Relaxed structures from a DFT study of Pd on W's site in free-standing monolayer 2H-WS2

They can include metastable forms and reference structures, such as a clean host or a free molecule. Learned potentials proposed many of the starting structures, and made any amorphous part.

A slab (PdS72W35, charge +2), relaxed in r2SCAN+rVV10:
108
Lattice="19.0199 0 0 -9.5099 16.4717 0 0 0 19" pbc="T T F"
S 7.712 15.434 7.801
S 6.268 12.74 7.913
S 3.127 12.786 7.944
S 4.656 15.529 7.913
S 3.167 1.827 8.049
S 6.341 1.838 7.997
S 9.506 1.836 7.971
S 12.676 1.838 7.951
S 15.886 1.831 7.953
S -1.57 4.613 7.984
S 1.6 4.598 8.001
S 4.763 4.571 7.997
S 7.928 4.577 7.978
S 11.096 4.579 7.964
S 14.269 4.577 7.962
S -3.17 7.325 7.974
S 0.002 7.327 7.984
S 3.172 7.317 7.982
S 6.344 7.314 7.971
S 9.514 7.319 7.965
S 12.681 7.321 7.963
S 4.737 10.041 7.959
S -4.751 10.064 7.974
S -1.588 10.064 7.975
S 1.572 10.055 7.969
S 7.93 10.058 7.951
S 11.099 10.068 7.963
S -6.3 12.805 7.986
S -3.163 12.809 7.985
S -0.015 12.805 7.97
S 9.529 12.843 7.955
S -4.727 15.557 8.002
S -1.586 15.559 7.983
S 1.555 15.552 7.959
S 0.003 1.865 8.077
S -7.893 15.541 8.079
W 7.835 13.706 9.432
W 6.278 16.403 9.429
W 9.51 0.006 9.537
W 12.652 0.002 9.512
W 11.099 2.747 9.527
W 14.273 2.735 9.513
W 7.936 2.752 9.548
W 6.352 5.496 9.548
W 9.517 5.494 9.533
W 12.683 5.491 9.528
W 15.842 5.495 9.539
W -1.588 8.24 9.544
W 1.587 8.24 9.546
W 4.76 8.232 9.537
W 7.929 8.238 9.527
W 11.098 8.238 9.528
W 14.26 8.232 9.534
W -3.167 10.975 9.544
W -0.004 10.978 9.539
W 3.158 10.972 9.525
W 6.328 10.956 9.512
W 9.506 10.993 9.514
W 12.681 10.971 9.54
W -1.58 13.725 9.547
W 1.571 13.72 9.525
W 4.716 13.704 9.489
W 6.362 0.008 9.563
W -1.585 2.817 9.563
W 1.598 2.825 9.609
W 4.773 2.755 9.577
W 0.01 5.514 9.562
W 3.188 5.505 9.562
W -7.862 13.69 9.565
W -4.729 13.723 9.564
W -6.263 16.442 9.61
Pd 0.36 0.207 9.738
S 15.863 1.774 11.047
S 6.308 12.796 11.049
S 9.469 12.85 11.049
S 4.727 15.536 11.049
S 7.879 15.529 10.962
S 6.369 1.841 11.129
S 9.526 1.836 11.104
S 12.689 1.828 11.083
S -1.598 4.626 11.127
S 4.779 4.594 11.128
S 7.943 4.585 11.108
S 11.102 4.576 11.093
S 14.26 4.559 11.091
S -3.18 7.325 11.103
S -0.002 7.345 11.118
S 3.182 7.341 11.115
S 6.354 7.331 11.104
S 9.515 7.326 11.093
S 12.676 7.317 11.097
S -4.755 10.054 11.104
S -1.585 10.065 11.109
S 1.584 10.071 11.104
S 4.751 10.065 11.091
S 7.927 10.074 11.083
S 11.079 10.069 11.092
S -6.302 12.774 11.129
S -3.149 12.797 11.119
S 0.005 12.807 11.104
S 3.16 12.805 11.083
S -1.56 15.556 11.115
S 1.583 15.553 11.092
S 3.197 1.845 11.154
S 0 1.985 11.198
S 1.607 4.647 11.153
S -7.791 15.479 11.199
S -4.681 15.539 11.154

A slab (PdS72W35, charge +2, net moment 2 μB), relaxed in r2SCAN+rVV10:
108
Lattice="19.0199 0 0 -9.5099 16.4717 0 0 0 19" pbc="T T F"
S 3.16 1.831 7.95
S 6.34 1.834 7.935
S 9.511 1.831 7.933
S 12.685 1.832 7.933
S -0.001 1.976 7.927
S -1.588 4.64 7.927
S 1.599 4.64 7.925
S 4.762 4.577 7.935
S 7.928 4.571 7.935
S 11.097 4.57 7.935
S 14.265 4.57 7.934
S -3.175 7.334 7.934
S 3.177 7.336 7.934
S 6.343 7.313 7.933
S 9.512 7.308 7.933
S 12.68 7.312 7.932
S 0.001 7.351 7.932
S 7.921 10.043 7.932
S 11.098 10.044 7.933
S -4.755 10.061 7.933
S -1.587 10.075 7.934
S 1.583 10.074 7.933
S 4.752 10.059 7.932
S -6.321 12.791 7.922
S -3.166 12.809 7.935
S -0.003 12.814 7.933
S 3.159 12.804 7.932
S 6.314 12.781 7.919
S 9.506 12.774 7.934
S -4.737 15.546 7.927
S 4.725 15.535 7.922
S -1.584 15.559 7.936
S 1.579 15.557 7.935
S 15.879 1.815 7.95
S -7.916 15.523 7.969
S 7.888 15.512 7.966
W 6.342 0.005 9.5
W 9.509 0.005 9.499
W 12.675 0.003 9.498
Pd 0.221 0.249 9.508
W 4.757 2.749 9.501
W 7.928 2.743 9.5
W 11.097 2.741 9.499
W 14.275 2.739 9.499
W -1.583 2.839 9.5
W 1.59 2.842 9.503
W 0.006 5.533 9.501
W 3.186 5.511 9.501
W 6.344 5.488 9.5
W 9.513 5.483 9.499
W 12.683 5.485 9.499
W 15.838 5.505 9.5
W 4.762 8.236 9.499
W 7.926 8.221 9.499
W 11.097 8.22 9.499
W 14.258 8.235 9.499
W -1.588 8.25 9.5
W 1.588 8.251 9.5
W -3.172 10.98 9.5
W -0.002 10.987 9.499
W 3.169 10.978 9.499
W 6.335 10.963 9.498
W 9.509 10.951 9.498
W 12.681 10.967 9.499
W 7.897 13.647 9.495
W 11.112 13.645 9.499
W -4.75 13.722 9.5
W -1.584 13.728 9.499
W 1.579 13.726 9.498
W 4.744 13.714 9.497
W -6.302 16.437 9.501
W 6.292 16.418 9.496
S 15.877 1.813 11.047
S -7.911 15.52 11.036
S 7.897 15.518 11.016
S 3.161 1.831 11.054
S 6.341 1.834 11.065
S 9.512 1.83 11.066
S 12.685 1.831 11.063
S -0.001 1.981 11.081
S -1.589 4.64 11.074
S 1.599 4.642 11.078
S 4.763 4.578 11.067
S 7.929 4.572 11.065
S 11.097 4.57 11.063
S 14.264 4.57 11.065
S -3.176 7.334 11.065
S 3.178 7.337 11.066
S 6.343 7.314 11.066
S 9.512 7.308 11.065
S 12.68 7.312 11.066
S 0 7.352 11.069
S 7.921 10.044 11.065
S 11.098 10.045 11.065
S -4.755 10.061 11.065
S -1.587 10.075 11.066
S 1.584 10.075 11.066
S 4.752 10.06 11.066
S -6.321 12.79 11.077
S -3.166 12.809 11.064
S -0.002 12.815 11.065
S 3.16 12.805 11.064
S 6.316 12.784 11.074
S 9.504 12.775 11.061
S -4.735 15.546 11.074
S 4.726 15.535 11.072
S -1.583 15.559 11.063
S 1.581 15.557 11.062

A slab (PdS72W35), relaxed in r2SCAN+rVV10:
108
Lattice="19.0199 0 0 -9.5099 16.4717 0 0 0 19" pbc="T T F"
S -0.004 2.012 7.82
S -7.785 15.468 7.828
S 3.188 1.84 7.886
S 6.362 1.835 7.904
S 9.523 1.83 7.928
S 12.679 1.822 7.944
S -1.6 4.618 7.905
S 4.771 4.592 7.904
S 7.937 4.581 7.923
S 11.099 4.574 7.935
S 14.258 4.564 7.94
S 1.604 4.662 7.877
S -3.179 7.327 7.926
S -0.004 7.35 7.914
S 3.179 7.349 7.916
S 6.347 7.33 7.928
S 9.512 7.322 7.935
S 12.676 7.317 7.933
S -4.755 10.056 7.926
S -1.585 10.068 7.923
S 1.586 10.076 7.927
S 4.752 10.073 7.937
S 7.917 10.065 7.944
S 11.083 10.062 7.94
S -6.316 12.779 7.905
S -3.15 12.795 7.915
S 0.008 12.808 7.927
S 3.169 12.811 7.947
S -4.676 15.53 7.878
S 1.59 15.55 7.938
S -1.558 15.551 7.917
S 15.84 1.797 7.967
S 6.33 12.81 7.981
S 9.475 12.81 7.965
S 4.75 15.546 7.981
S 7.966 15.577 8.109
Pd 0.497 0.298 9.322
W 1.58 2.849 9.421
W -6.258 16.416 9.423
W 6.364 0 9.469
W 9.514 -0.001 9.492
W 7.932 2.747 9.482
W 11.097 2.745 9.501
W 14.257 2.736 9.513
W 4.768 2.753 9.453
W 17.384 2.807 9.472
W -3.175 5.501 9.491
W 0.007 5.52 9.468
W 3.184 5.514 9.468
W 6.345 5.494 9.482
W 9.513 5.491 9.495
W 12.68 5.491 9.499
W -1.59 8.243 9.487
W 1.585 8.246 9.484
W 4.757 8.24 9.492
W 7.926 8.234 9.501
W 11.096 8.232 9.499
W 14.261 8.234 9.494
W -6.334 10.972 9.491
W -3.168 10.975 9.487
W -0.003 10.98 9.491
W 3.162 10.979 9.504
W 6.326 10.962 9.516
W 9.498 10.973 9.514
W 11.113 13.647 9.474
W -4.73 13.719 9.468
W -1.578 13.722 9.484
W 1.579 13.72 9.504
W 4.729 13.71 9.537
W 3.149 16.468 9.516
W 7.89 13.714 9.584
W 6.318 16.437 9.584
S 3.158 1.824 10.973
S 6.336 1.834 11.031
S 0.002 1.888 10.958
S -1.575 4.609 11.046
S 1.597 4.613 11.031
S 4.757 4.57 11.031
S 7.923 4.573 11.049
S 0 7.332 11.045
S 3.171 7.326 11.047
S -6.31 12.804 11.048
S -3.163 12.807 11.045
S -7.891 15.534 10.952
S -4.722 15.55 11.031
S -1.582 15.555 11.047
S 9.504 1.831 11.055
S 12.668 1.831 11.077
S 15.86 1.851 11.077
S 11.094 4.577 11.062
S 14.264 4.581 11.063
S -3.17 7.327 11.056
S 6.338 7.314 11.055
S 9.512 7.316 11.062
S 12.681 7.32 11.063
S -4.751 10.063 11.056
S -1.588 10.065 11.054
S 1.575 10.062 11.059
S 4.739 10.051 11.07
S 7.919 10.051 11.077
S 11.101 10.059 11.063
S -0.01 12.805 11.059
S 3.141 12.794 11.082
S 6.296 12.761 11.105
S 9.531 12.799 11.081
S 4.691 15.541 11.105
S 1.565 15.55 11.07
S 7.794 15.477 11.18

A slab (PdS72W35), relaxed in r2SCAN+rVV10:
108
Lattice="19.0199 0 0 -9.5099 16.4717 0 0 0 19" pbc="T T F"
S -7.78 15.48 7.825
S 7.76 15.465 7.815
S 6.337 1.841 7.94
S 9.511 1.833 7.933
S 12.687 1.841 7.941
S 4.751 4.581 7.945
S 7.924 4.571 7.935
S 11.098 4.57 7.936
S 14.272 4.577 7.946
S -3.162 7.317 7.94
S -0.001 7.319 7.949
S 3.16 7.317 7.938
S 6.334 7.307 7.927
S 9.511 7.305 7.922
S 12.686 7.306 7.929
S -4.737 10.043 7.916
S 4.733 10.041 7.915
S 7.917 10.041 7.902
S 11.101 10.042 7.903
S -1.579 10.058 7.928
S 1.575 10.057 7.927
S 6.271 12.749 7.874
S -6.279 12.755 7.876
S -3.147 12.8 7.914
S -0.003 12.808 7.922
S 3.141 12.798 7.912
S 9.509 12.789 7.882
S 4.708 15.547 7.905
S -4.717 15.551 7.904
S -1.577 15.56 7.926
S 1.574 15.559 7.926
S 3.154 1.862 7.966
S 15.875 1.853 7.97
S -1.578 4.582 7.984
S 1.58 4.583 7.983
S 0.005 1.78 8.115
Pd 9.496 15.892 9.315
W -7.838 13.683 9.419
W 7.83 13.676 9.417
W 3.247 0.024 9.473
W 9.509 0.002 9.494
W 15.77 0.009 9.471
W 7.929 2.744 9.499
W 11.094 2.743 9.5
W 4.757 2.758 9.514
W 14.269 2.754 9.515
W -3.178 5.508 9.518
W 0 5.519 9.54
W 3.178 5.51 9.517
W 6.342 5.489 9.501
W 9.511 5.486 9.495
W 12.68 5.487 9.502
W -4.753 8.231 9.493
W -1.583 8.243 9.505
W 1.582 8.242 9.505
W 4.751 8.23 9.492
W 7.924 8.228 9.48
W 11.096 8.227 9.481
W -3.164 10.975 9.484
W -0.002 10.983 9.491
W 3.16 10.973 9.483
W 6.325 10.955 9.466
W 9.509 10.965 9.45
W 12.691 10.958 9.467
W -4.738 13.707 9.467
W -1.579 13.726 9.486
W 1.575 13.724 9.486
W 4.731 13.702 9.466
W -3.16 16.469 9.49
W 3.157 16.468 9.491
W -1.564 2.78 9.589
W 1.58 2.78 9.587
S -7.893 15.54 10.947
S 9.51 7.322 11.048
S -4.754 10.063 11.046
S 4.75 10.061 11.045
S 7.93 10.066 11.028
S 11.088 10.067 11.029
S -6.32 12.786 11.029
S -3.165 12.806 11.043
S 3.159 12.803 11.044
S 6.313 12.78 11.028
S 9.508 12.823 10.97
S -4.735 15.533 11.047
S 4.728 15.528 11.045
S 7.874 15.522 10.955
S 3.193 1.816 11.082
S 6.349 1.827 11.063
S 9.51 1.828 11.063
S 12.674 1.826 11.064
S 15.837 1.807 11.079
S -1.604 4.638 11.108
S 1.606 4.638 11.108
S 4.765 4.587 11.077
S 7.929 4.575 11.062
S 11.092 4.574 11.062
S 14.257 4.583 11.079
S -3.176 7.34 11.071
S 3.175 7.34 11.071
S 6.345 7.324 11.054
S 12.675 7.324 11.056
S 0 7.353 11.084
S -1.586 10.076 11.059
S 1.583 10.075 11.059
S -0.002 12.812 11.053
S -1.582 15.553 11.056
S 1.578 15.551 11.056
S 0.005 1.983 11.185

A slab (PdS72W35, net moment 2 μB), relaxed in r2SCAN+rVV10:
108
Lattice="19.0199 0 0 -9.5099 16.4717 0 0 0 19" pbc="T T F"
S 12.672 1.834 7.947
S 4.744 10.053 7.95
S 7.925 10.056 7.947
S 3.147 12.798 7.942
S 6.302 12.772 7.928
S 4.701 15.542 7.928
S 7.792 15.48 7.854
S 3.152 1.819 8.018
S 6.334 1.831 7.975
S 9.504 1.831 7.959
S 15.855 1.836 7.953
S -0.024 1.889 8.035
S -1.584 4.626 7.955
S 1.59 4.61 7.974
S 4.753 4.568 7.975
S 7.922 4.573 7.964
S 11.091 4.576 7.955
S 14.263 4.583 7.954
S -3.171 7.332 7.957
S 0.001 7.336 7.966
S 3.171 7.325 7.965
S 6.338 7.314 7.959
S 9.509 7.317 7.955
S 12.679 7.32 7.954
S -4.745 10.059 7.957
S -1.583 10.067 7.959
S 1.58 10.064 7.956
S 11.101 10.059 7.954
S -6.296 12.786 7.955
S -3.156 12.804 7.966
S -0.004 12.807 7.956
S 9.517 12.812 7.954
S -7.885 15.505 8.036
S -4.722 15.543 7.974
S -1.581 15.555 7.965
S 1.569 15.553 7.95
W 6.359 -0.001 9.538
W 9.512 0 9.523
W 4.759 2.747 9.548
W 7.926 2.745 9.529
W 11.092 2.746 9.517
W 14.258 2.746 9.51
W -1.629 2.836 9.54
W -3.178 5.51 9.524
W 0.001 5.521 9.539
W 3.179 5.507 9.538
W 6.341 5.491 9.529
W 9.51 5.49 9.52
W 12.678 5.491 9.517
W -1.588 8.245 9.526
W 1.586 8.246 9.528
W 4.756 8.236 9.522
W 7.924 8.232 9.517
W 11.095 8.233 9.517
W 14.263 8.235 9.521
W -6.327 10.964 9.524
W -3.163 10.973 9.526
W 0.001 10.981 9.523
W 3.163 10.977 9.515
W 6.329 10.965 9.508
W 9.507 10.974 9.51
W -7.869 13.643 9.541
W -4.727 13.711 9.539
W -1.575 13.722 9.528
W 1.579 13.722 9.515
W 4.732 13.713 9.494
W 7.881 13.711 9.464
W 6.305 16.44 9.463
W 3.151 16.469 9.508
Pd 0.461 0.267 9.642
W 1.57 2.832 9.569
W -6.271 16.414 9.569
S 7.895 15.538 11.012
S 3.172 1.831 11.109
S 6.351 1.833 11.101
S 9.516 1.831 11.087
S 12.678 1.828 11.075
S 15.839 1.799 11.054
S -0.028 1.971 11.146
S -1.602 4.636 11.115
S 1.595 4.642 11.122
S 4.763 4.583 11.101
S 7.93 4.578 11.088
S 11.095 4.575 11.081
S 14.258 4.573 11.08
S -3.177 7.333 11.089
S -0.002 7.348 11.097
S 3.176 7.34 11.094
S 6.344 7.325 11.086
S 9.51 7.32 11.081
S 12.676 7.318 11.082
S -4.748 10.053 11.089
S -1.58 10.068 11.091
S 1.587 10.073 11.088
S 4.752 10.067 11.08
S 7.923 10.065 11.075
S 11.09 10.06 11.08
S -6.296 12.766 11.115
S -3.147 12.795 11.097
S 0.008 12.808 11.088
S 3.165 12.808 11.075
S 6.323 12.803 11.053
S 9.478 12.817 11.055
S -7.817 15.462 11.146
S -4.691 15.531 11.123
S 4.74 15.546 11.053
S -1.565 15.552 11.094
S 1.585 15.552 11.081

A slab (PdS72W35), relaxed in r2SCAN+rVV10:
108
Lattice="19.0199 0 0 -9.5099 16.4717 0 0 0 19" pbc="T T F"
S 3.144 1.815 7.948
S 6.339 1.831 7.937
S 9.511 1.831 7.936
S 12.684 1.831 7.935
S 15.881 1.814 7.946
S 0.004 2 7.893
S -1.592 4.624 7.94
S 1.597 4.626 7.941
S 4.756 4.573 7.937
S 7.927 4.576 7.935
S 11.097 4.576 7.934
S 14.268 4.573 7.935
S -3.169 7.333 7.939
S 0.002 7.344 7.939
S 3.173 7.333 7.94
S 6.342 7.321 7.937
S 9.512 7.322 7.934
S 12.681 7.321 7.936
S -4.744 10.06 7.94
S -1.58 10.068 7.943
S 1.583 10.068 7.942
S 4.747 10.059 7.939
S 7.929 10.069 7.935
S 11.095 10.07 7.936
S -6.301 12.78 7.941
S -3.149 12.8 7.939
S 0.001 12.808 7.942
S 3.152 12.8 7.938
S 6.303 12.777 7.938
S 9.512 12.845 7.946
S -7.771 15.471 7.888
S -4.704 15.54 7.94
S 4.707 15.541 7.938
S 7.775 15.47 7.885
S -1.573 15.552 7.94
S 1.575 15.552 7.939
W 6.366 0.002 9.506
W 9.512 0.002 9.503
W 12.657 0.002 9.504
W 4.75 2.742 9.498
W 7.926 2.747 9.499
W 11.098 2.747 9.497
W 14.274 2.741 9.496
W -1.557 2.794 9.488
W 1.562 2.797 9.488
W -3.181 5.511 9.504
W 0.002 5.526 9.503
W 3.185 5.512 9.506
W 6.342 5.49 9.499
W 9.512 5.491 9.496
W 12.682 5.49 9.497
W -4.754 8.236 9.503
W -1.584 8.245 9.508
W 1.587 8.245 9.508
W 4.758 8.236 9.503
W 7.928 8.237 9.498
W 11.095 8.237 9.498
W -6.328 10.961 9.505
W -3.161 10.977 9.508
W 0.002 10.982 9.509
W 3.164 10.977 9.507
W 6.33 10.96 9.504
W 9.512 10.991 9.496
W -7.869 13.725 9.487
W -4.722 13.709 9.503
W -1.576 13.723 9.508
W 1.579 13.723 9.507
W 4.726 13.709 9.501
W 7.87 13.724 9.483
W -6.307 16.425 9.486
W 6.312 16.424 9.483
Pd 0.008 0.007 9.965
S 3.154 1.82 11.041
S 15.87 1.818 11.039
S 9.51 12.834 11.04
S 6.34 1.836 11.063
S 9.512 1.836 11.062
S 12.684 1.836 11.061
S 0.002 1.994 11.115
S -1.596 4.619 11.062
S 1.6 4.621 11.064
S 4.761 4.572 11.063
S 7.929 4.577 11.06
S 11.096 4.577 11.059
S 14.263 4.571 11.061
S -3.174 7.332 11.071
S 0.002 7.34 11.076
S 3.177 7.333 11.071
S 6.347 7.319 11.062
S 9.512 7.32 11.06
S 12.677 7.318 11.062
S -4.747 10.056 11.071
S -1.581 10.068 11.074
S 1.585 10.068 11.074
S 4.75 10.057 11.071
S 7.932 10.066 11.062
S 11.091 10.066 11.062
S -6.307 12.78 11.062
S -3.152 12.802 11.076
S 0.002 12.809 11.074
S 3.156 12.803 11.074
S 6.31 12.78 11.06
S -7.783 15.477 11.112
S -4.708 15.546 11.064
S 4.713 15.546 11.06
S 7.791 15.478 11.107
S -1.57 15.556 11.071
S 1.575 15.556 11.07

A slab (PdS72W35, net moment 4 μB), relaxed in r2SCAN+rVV10:
108
Lattice="19.0199 0 0 -9.5099 16.4717 0 0 0 19" pbc="T T F"
S 6.327 1.827 7.938
S 9.503 1.83 7.937
S 12.674 1.834 7.937
S 15.845 1.84 7.946
S -0.031 1.969 7.911
S -1.6 4.636 7.926
S 1.585 4.618 7.936
S 4.746 4.565 7.937
S 7.917 4.57 7.937
S 11.088 4.574 7.937
S 14.256 4.584 7.936
S -3.172 7.337 7.933
S 0.002 7.346 7.933
S 3.173 7.331 7.935
S 6.337 7.314 7.936
S 9.506 7.314 7.937
S 12.677 7.318 7.936
S -4.741 10.055 7.933
S -1.575 10.071 7.934
S 1.591 10.074 7.934
S 4.758 10.066 7.935
S 7.926 10.058 7.936
S 11.099 10.053 7.935
S -6.294 12.767 7.925
S -3.147 12.8 7.933
S 0.01 12.812 7.934
S 3.171 12.812 7.935
S 6.333 12.804 7.932
S 9.516 12.801 7.945
S -7.82 15.459 7.909
S -4.717 15.534 7.936
S 7.898 15.541 7.939
S -1.573 15.553 7.936
S 1.587 15.558 7.936
S 4.745 15.553 7.932
S 3.129 1.806 7.958
W 9.513 0.001 9.5
W 12.677 0.002 9.5
W 15.819 0.002 9.5
Pd 0.152 0.087 9.5
W 4.735 2.733 9.5
W 7.915 2.741 9.5
W 11.087 2.745 9.5
W -1.619 2.828 9.5
W 1.539 2.799 9.5
W 14.256 2.755 9.5
W -3.182 5.517 9.5
W -0.006 5.528 9.5
W 3.174 5.505 9.5
W 6.332 5.484 9.5
W 9.503 5.486 9.5
W 12.673 5.492 9.5
W -4.755 8.235 9.499
W -1.584 8.248 9.499
W 1.589 8.249 9.499
W 4.758 8.238 9.499
W 7.922 8.228 9.499
W 11.093 8.229 9.499
W -6.322 10.956 9.499
W -3.158 10.975 9.499
W 0.008 10.985 9.499
W 3.174 10.983 9.499
W 6.341 10.977 9.499
W 9.514 10.968 9.499
W -7.869 13.655 9.499
W -4.725 13.702 9.5
W -1.571 13.722 9.499
W 1.589 13.728 9.499
W 4.753 13.725 9.499
W 7.912 13.699 9.499
W -6.316 16.404 9.5
W -3.155 16.467 9.5
S 3.129 1.806 11.042
S 6.327 1.827 11.062
S 9.503 1.83 11.063
S 12.673 1.834 11.063
S 15.845 1.84 11.054
S -0.032 1.969 11.091
S -1.6 4.636 11.074
S 1.585 4.618 11.064
S 4.746 4.565 11.062
S 7.917 4.571 11.062
S 11.088 4.574 11.063
S 14.256 4.584 11.064
S -3.172 7.337 11.066
S 0.002 7.346 11.066
S 3.174 7.332 11.063
S 6.337 7.314 11.063
S 9.506 7.315 11.062
S 12.677 7.319 11.063
S -4.742 10.055 11.066
S -1.575 10.071 11.065
S 1.592 10.074 11.064
S 4.758 10.066 11.063
S 7.926 10.058 11.062
S 11.099 10.054 11.063
S -6.295 12.767 11.073
S -3.147 12.8 11.066
S 0.01 12.812 11.064
S 3.172 12.811 11.063
S 6.333 12.804 11.067
S 9.516 12.801 11.054
S -7.82 15.46 11.089
S -4.718 15.534 11.064
S 7.898 15.541 11.06
S -1.573 15.553 11.064
S 1.587 15.558 11.063
S 4.745 15.553 11.067

A slab (PdS72W35, charge +1, net moment 1 μB), relaxed in r2SCAN+rVV10:
108
Lattice="19.0199 0 0 -9.5099 16.4717 0 0 0 19" pbc="T T F"
S 7.747 15.464 7.804
S 12.663 1.836 7.932
S 15.851 1.851 7.928
S 11.091 4.582 7.947
S 14.261 4.586 7.944
S 9.511 7.323 7.948
S 12.679 7.325 7.946
S 4.739 10.045 7.942
S 7.927 10.064 7.934
S 11.098 10.072 7.947
S 3.134 12.789 7.927
S 6.279 12.754 7.9
S 9.537 12.845 7.942
S 4.672 15.539 7.898
S 1.559 15.551 7.94
S 3.166 1.82 8.032
S 6.341 1.836 7.979
S 9.503 1.835 7.954
S -1.575 4.6 7.961
S 1.594 4.589 7.98
S 4.76 4.568 7.979
S 7.925 4.578 7.96
S -3.169 7.323 7.955
S 0.002 7.32 7.967
S 3.17 7.315 7.964
S 6.341 7.316 7.954
S -4.746 10.061 7.956
S -1.584 10.059 7.958
S 1.575 10.053 7.952
S -6.292 12.8 7.969
S -3.154 12.803 7.966
S -0.009 12.801 7.953
S -7.848 15.524 8.044
S -4.709 15.549 7.982
S -1.578 15.555 7.965
S -0.008 1.835 8.063
W 7.847 13.736 9.417
W 6.283 16.443 9.42
W 6.372 0.003 9.544
W 9.514 0.002 9.519
W 12.652 0 9.493
W 14.253 2.743 9.495
W 7.933 2.751 9.529
W 11.093 2.75 9.509
W 17.392 2.799 9.537
W 0.006 5.504 9.541
W 3.183 5.5 9.542
W 6.348 5.497 9.529
W 9.513 5.497 9.515
W 12.677 5.496 9.51
W 15.843 5.496 9.519
W -1.587 8.235 9.525
W 1.586 8.237 9.527
W 4.757 8.234 9.519
W 7.927 8.242 9.509
W 11.095 8.241 9.511
W 14.262 8.231 9.517
W -6.332 10.968 9.521
W -3.162 10.971 9.526
W -0.001 10.974 9.521
W 3.16 10.973 9.508
W 6.329 10.962 9.495
W 9.503 10.995 9.497
W -7.859 13.684 9.546
W -4.716 13.717 9.545
W -1.573 13.721 9.529
W 1.576 13.72 9.508
W 4.721 13.709 9.472
W 1.583 2.817 9.585
W 4.771 2.751 9.557
W -6.245 16.426 9.591
Pd 0.455 0.202 9.701
S 7.916 15.562 10.926
S 15.83 1.795 11.039
S 6.318 12.809 11.029
S 9.477 12.853 11.031
S 4.736 15.545 11.031
S 3.193 1.839 11.129
S 6.367 1.839 11.109
S 9.523 1.835 11.084
S 12.676 1.827 11.065
S -1.6 4.609 11.106
S 1.6 4.635 11.13
S 4.774 4.591 11.107
S 7.938 4.586 11.089
S 11.097 4.579 11.075
S 14.254 4.568 11.071
S -3.178 7.322 11.085
S -0.002 7.336 11.096
S 3.179 7.337 11.094
S 6.35 7.333 11.084
S 9.512 7.329 11.075
S 12.674 7.321 11.078
S -4.751 10.051 11.086
S -1.581 10.06 11.09
S 1.587 10.068 11.085
S 4.752 10.068 11.072
S 7.925 10.079 11.065
S 11.079 10.073 11.072
S -6.294 12.769 11.107
S -3.14 12.791 11.101
S 0.011 12.804 11.085
S 3.165 12.807 11.064
S -4.663 15.531 11.136
S -1.553 15.551 11.097
S 1.587 15.551 11.074
S -0.01 1.955 11.166
S -7.751 15.458 11.196

A slab (PdS72W35, charge +1, net moment 1 μB), relaxed in r2SCAN+rVV10:
108
Lattice="19.0199 0 0 -9.5099 16.4717 0 0 0 19" pbc="T T F"
S 7.759 15.446 7.803
S 12.682 1.831 7.932
S 15.897 1.833 7.941
S 11.1 4.572 7.945
S 14.274 4.572 7.944
S 9.515 7.311 7.944
S 12.684 7.315 7.943
S 4.738 10.045 7.938
S 7.923 10.045 7.93
S 11.104 10.054 7.941
S 6.285 12.746 7.897
S -0.015 12.808 7.95
S 3.135 12.79 7.926
S 9.528 12.796 7.925
S 4.678 15.53 7.899
S 1.561 15.551 7.94
S 3.159 1.83 8.03
S 6.336 1.836 7.976
S 9.508 1.831 7.952
S 0.012 1.917 8.039
S -1.57 4.623 7.967
S 1.603 4.619 7.98
S 4.761 4.571 7.977
S 7.928 4.571 7.958
S -3.169 7.329 7.953
S 0.002 7.338 7.964
S 3.173 7.326 7.962
S 6.342 7.31 7.951
S -4.752 10.064 7.952
S -1.59 10.069 7.955
S 1.573 10.062 7.95
S -6.315 12.806 7.958
S -3.17 12.812 7.964
S -4.741 15.557 7.978
S -1.59 15.558 7.962
S -7.933 15.548 8.063
W 7.875 13.685 9.419
W 6.313 16.395 9.415
W 6.354 0.004 9.539
W 9.51 0.001 9.516
W 7.935 2.746 9.526
W 11.104 2.741 9.507
W 14.277 2.73 9.495
W -1.583 2.824 9.544
W -3.176 5.503 9.519
W 0.012 5.529 9.543
W 3.191 5.516 9.542
W 6.35 5.492 9.527
W 9.518 5.487 9.512
W 12.687 5.485 9.508
W -1.589 8.247 9.523
W 1.587 8.248 9.526
W 4.76 8.236 9.517
W 7.929 8.228 9.506
W 11.099 8.227 9.507
W 14.261 8.234 9.513
W -3.172 10.978 9.522
W -0.005 10.983 9.518
W 3.161 10.975 9.506
W 6.327 10.954 9.492
W 9.504 10.967 9.492
W 12.682 10.971 9.516
W -4.742 13.724 9.539
W -1.583 13.725 9.524
W 1.574 13.72 9.506
W 4.725 13.704 9.471
W 11.118 13.658 9.534
W 3.15 16.469 9.493
W 1.595 2.85 9.589
W 4.769 2.755 9.555
W -6.282 16.433 9.582
Pd 0.394 0.297 9.699
S 7.927 15.541 10.927
S 15.874 1.778 11.029
S 6.322 12.798 11.03
S 9.471 12.806 11.037
S 4.744 15.536 11.028
S 3.19 1.844 11.127
S 6.363 1.836 11.104
S 9.527 1.831 11.081
S 12.694 1.821 11.063
S -1.597 4.637 11.105
S 4.777 4.593 11.106
S 7.942 4.579 11.086
S 11.105 4.57 11.072
S 14.265 4.556 11.069
S 1.611 4.668 11.134
S -3.18 7.331 11.083
S 6.352 7.327 11.081
S 9.516 7.317 11.072
S 12.679 7.312 11.074
S -0.002 7.357 11.099
S 3.183 7.35 11.095
S -4.758 10.057 11.082
S -1.588 10.072 11.087
S 1.585 10.078 11.083
S 4.752 10.068 11.072
S 7.922 10.06 11.062
S 11.085 10.057 11.068
S -6.32 12.78 11.104
S -3.158 12.801 11.093
S 0.003 12.811 11.082
S 3.165 12.808 11.062
S -4.698 15.538 11.127
S -1.567 15.555 11.092
S 1.587 15.551 11.07
S 0.003 2.034 11.197
S -7.829 15.486 11.16
